Relaxed surfaces of K3AsS2Se2 (Pnma)

Miller indices refer to the conventional cell with roughly a = 9.4 Å, b = 11.0 Å, c = 9.7 Å. A slab's termination, or an adsorbate's site, needn't be the most stable one. Unless it was free, the lattice is the bulk crystal's, which may come from another functional.

A (010) slab (4 As, 12 K, 8 S and 8 Se atoms), relaxed in r2SCAN:
32
Lattice="9.3052 0 0 0 9.5093 0 0 0 25.376" pbc="T T F"
Se 1.667 5 7.905
Se 6.32 9.264 7.905
K 0.559 1.81 7.988
K 5.211 2.945 7.988
K 8.159 5.87 9.71
K 3.507 8.394 9.71
As 7.309 0.323 9.916
As 2.657 4.432 9.916
S 2.946 2.256 9.976
S 7.598 2.499 9.976
S 4.62 5.385 10.082
S 9.273 8.879 10.082
Se 1.398 5.043 11.772
Se 6.051 9.221 11.772
K 0.567 1.833 12.191
K 5.22 2.922 12.191
K 4.086 6.587 13.185
K 8.738 7.677 13.185
Se 3.254 0.289 13.604
Se 7.907 4.466 13.604
S 0.033 0.63 15.294
S 4.685 4.124 15.294
S 1.707 7.01 15.4
S 6.359 7.254 15.4
As 6.648 5.078 15.46
As 1.996 9.186 15.46
K 5.798 1.115 15.666
K 1.146 3.639 15.666
K 4.094 6.565 17.388
K 8.746 7.699 17.388
Se 2.985 0.246 17.471
Se 7.638 4.509 17.471

A (001) slab (8 As, 24 K, 16 S and 16 Se atoms), relaxed in r2SCAN:
64
Lattice="9.3052 0 0 0 10.8925 0 0 0 34.611" pbc="T T F"
S 3.263 8.169 7.645
K 4.959 5.705 8.475
K 4.959 10.634 8.475
K 1.219 2.723 9.488
S 4.594 2.723 9.53
As 2.792 8.169 9.748
Se 7.8 0.822 9.792
Se 7.8 4.624 9.792
Se 1.581 6.261 10.323
Se 1.581 10.078 10.323
As 6.608 2.723 10.418
S 4.674 8.169 10.906
K 8.147 8.169 10.904
K 4.111 0.526 12.091
K 4.111 4.92 12.091
S 1.71 2.723 12.568
S 6.39 2.723 12.58
K 8.764 0.517 13.035
K 8.764 4.929 13.035
K 3.305 8.169 14.042
S 9.199 8.169 14.108
Se 6.09 6.248 14.623
Se 6.09 10.09 14.623
As 2 2.723 14.72
As 7.278 8.169 15.167
Se 3.196 0.811 15.282
Se 3.196 4.636 15.282
S 0.071 2.723 15.739
K 6.011 2.723 15.772
K 0.523 5.987 16.764
K 0.523 10.352 16.764
S 2.946 8.169 17.294
S 7.599 8.169 17.317
K 5.176 5.987 17.847
K 5.176 10.352 17.847
K 1.359 2.723 18.839
S 4.724 2.723 18.872
Se 7.849 0.811 19.329
Se 7.849 4.636 19.329
As 2.625 8.169 19.444
As 6.653 2.723 19.891
Se 1.437 6.248 19.988
Se 1.437 10.09 19.988
S 4.546 8.169 20.503
K 7.957 8.169 20.569
K 4.112 0.517 21.576
K 4.112 4.929 21.576
S 1.737 2.723 22.031
S 6.363 2.723 22.043
K 8.763 0.526 22.52
K 8.763 4.92 22.52
S 0.021 8.169 23.705
K 3.494 8.169 23.707
As 1.955 2.723 24.193
Se 6.233 6.261 24.288
Se 6.233 10.078 24.288
Se 3.148 0.822 24.819
Se 3.148 4.624 24.819
As 7.445 8.169 24.863
K 5.871 2.723 25.123
S 9.247 2.723 25.081
K 0.306 5.705 26.136
K 0.306 10.634 26.136
S 7.916 8.169 26.966

A (011) slab (8 As, 24 K, 16 S and 16 Se atoms), relaxed in r2SCAN:
64
Lattice="9.3052 0 0 0 14.4594 0 0 0 29.3013" pbc="T T F"
Se 7.714 0.014 7.751
Se 6.244 7.244 7.751
K 3.419 5.713 8.832
K 1.233 12.943 8.832
S 0.001 5.53 8.977
S 4.652 12.76 8.977
K 4.347 1.58 9.34
K 0.306 8.81 9.34
As 7.295 6.2 9.504
As 6.662 13.429 9.504
K 8.589 2.442 9.887
K 5.369 9.671 9.887
Se 6.009 4.425 10.339
Se 7.948 11.655 10.339
S 1.691 0.585 10.962
S 2.961 7.815 10.962
S 6.478 0.371 11.184
S 7.48 7.6 11.184
Se 3.265 3.706 11.803
Se 1.387 10.935 11.803
K 0.547 5.705 12.158
K 4.106 12.935 12.158
As 1.992 1.948 12.636
As 2.66 9.177 12.636
K 5.093 6.401 12.937
K 8.865 13.631 12.937
S 0.078 2.635 13.422
K 6.014 2.579 13.445
K 7.944 9.808 13.445
S 4.575 9.865 13.422
Se 3.133 0.826 14.319
Se 1.52 8.055 14.319
Se 7.785 6.404 14.982
Se 6.172 13.634 14.982
S 4.731 4.594 15.88
K 1.361 4.651 15.856
S 9.227 11.824 15.88
K 3.291 11.881 15.856
K 0.44 0.829 16.365
K 4.212 8.058 16.365
As 6.645 5.282 16.665
As 7.313 12.512 16.665
K 5.199 1.525 17.143
K 8.758 8.754 17.143
Se 7.918 3.524 17.498
Se 6.04 10.754 17.498
S 1.826 6.859 18.118
S 2.827 14.089 18.118
S 6.344 6.644 18.339
S 7.614 13.874 18.339
Se 1.357 2.804 18.963
Se 3.296 10.034 18.963
K 3.936 4.788 19.414
K 0.716 12.018 19.414
As 2.643 1.03 19.798
As 2.01 8.26 19.798
K 8.999 5.649 19.961
K 4.958 12.879 19.961
S 4.654 1.699 20.324
S 9.304 8.929 20.324
K 8.072 1.517 20.469
K 5.886 8.747 20.469
Se 3.061 7.216 21.551
Se 1.591 14.445 21.551

A (111) slab (8 As, 24 K, 16 S and 16 Se atoms), relaxed in r2SCAN with the first 22 atoms held:
64
Lattice="13.3047 0 0 6.508 12.7624 0 0 0 26.7374" pbc="T T F"
S 6.007 6.117 11.414
S 6.879 12.395 11.583
Se 10.685 1.694 11.882
K 7.45 3.054 12.238
K 5.566 9.445 12.223
Se 4.485 1.463 12.26
S 9.415 5.554 12.335
K 11.469 8.127 12.316
K 14.862 11.968 12.283
S 13.799 5.536 12.366
K 9.405 11.358 13.281
K 3.611 4.87 13.456
K 14.852 8.102 14.422
S 12.522 10.692 14.372
S 16.906 10.674 14.402
K 12.363 0.412 14.5
Se 2.023 2.003 14.477
K 11.458 4.261 14.454
K 7.45 6.784 14.515
Se 9.128 1.772 14.855
S 6.137 3.833 15.154
S 7.009 10.111 15.324
K 10.238 8.269 8.243
S 3.718 1.42 8.655
Se 8.411 5.618 8.733
S 12.634 1.462 8.757
K 8.07 11.967 8.792
K 14.01 10.494 9.003
K 5.644 3.782 9.086
K 4.64 7.817 9.111
Se 15.835 5.26 9.313
S 12.747 7.231 9.405
S 7.07 0.841 9.751
K 11.351 4.261 9.915
Se 17.234 11.156 9.888
As 4.965 0.515 10.17
Se 10.976 10.975 10.232
As 11.931 0.337 10.453
As 14.469 6.616 10.583
Se 8.47 8.778 10.841
As 8.093 6.478 10.876
K 1.569 2.542 10.965
Se 15.585 8.578 11.207
Se 10.735 7.65 15.531
K 4.939 0.924 15.772
Se 4.546 7.451 15.896
As 18.227 9.751 15.862
As 11.851 9.612 16.154
As 7.882 3.129 16.285
Se 15.345 5.254 16.505
As 1.543 2.951 16.567
Se 9.087 5.072 16.849
K 14.969 11.967 16.822
S 12.743 2.625 16.986
S 13.573 8.998 17.333
Se 10.485 10.969 17.425
K 8.376 8.411 17.626
K 12.311 5.735 17.735
K 7.372 12.446 17.651
K 4.946 4.261 17.945
S 7.179 2.004 17.98
Se 17.909 10.61 18.004
S 2.79 2.045 18.082
K 16.083 7.959 18.494
